Tetragonal ZnAt2 from first principles

The starting structure is a guess, made by putting other elements into another crystal's structure, with its cell estimated from like compounds, by learned potentials and a fit to DFT's volumes.

How was it computed?
We optimised the atoms and lattice with plane-wave HSE06 in our DFT code, keeping the symmetry. We then ran mTASK (VASP) on the result. For comparison we relaxed it with r2SCAN (our DFT code) and the machine-learned potential PET-MAD-S 1.6.

Computing times, on virtual CPUs of a shared Intel Xeon server
Method | k-points | One run
HSE06 (our DFT code) | 4×4×4 | 1.9 min on 6 CPUs
r2SCAN (our DFT code) | 6×6×6 | 4.1 min on 1 CPU
mTASK (VASP) | 6×6×6 | not given
r2SCAN+rVV10 (VASP) | 6×6×6 | not given
HISS (our DFT code) | 3×3×3 | 2 min on 2 CPUs
PET-MAD-S 1.6 | n/a | under 1 s on 1 CPU
One run is the wall time to compute the 6-atom cell from scratch, at fixed geometry with those k-points, plus any analysis of its bands, orbitals and charges, which differs between methods. Semilocal runs correct the energies, forces and stresses of HSE06 (our DFT code) and HISS (our DFT code) for a coarse k-mesh, and a single run's time leaves them out.

Spin-orbit coupling splits the 6p bands of At by 2 eV or more, so the gaps, masses and densities of states of a method without it are rough. mTASK is a more strongly nonlocal form of the meta-GGA TASK, made for the gaps of low-dimensional materials.

Where are the atoms?
The crystal is tetragonal (I-42d). Its primitive cell in POSCAR format:
ZnAt2
1.0
-3.3552 3.3552 5.8477
3.3552 -3.3552 5.8477
3.3552 3.3552 -5.8477
Zn At
2 4
Direct
0.75 0.25 0.5
0 0 0
0.6389 0.625 0.5139
0.375 0.8889 0.0139
0.1111 0.125 0.4861
0.875 0.3611 0.9861

Zn has 4 At at 2.73 Å.

What does the calculation predict?
Property | HSE06 | r2SCAN | PET-MAD-S 1.6 | mTASK
Band gap (eV) | 2.85 | 2.36 | n/a | 3.67
Formation energy (eV/atom) | −0.924 | −0.791 | −0.710 | n/a
Volume per atom (Å³) | 43.89 | 41.85 | 39.57 | n/a
Bulk modulus (GPa) | 6 | 9 | 13 | n/a
Harmonic-mean electron mass (m_e) | 0.234 | 0.222 | n/a | 0.476
Harmonic-mean hole mass (m_e) | 0.58 | 0.52 | n/a | 0.75

In HSE06 the gap is direct.

What is known of its stability?
At 0 K, PBEsol in our DFT code finds no imaginary vibration at the zone centre.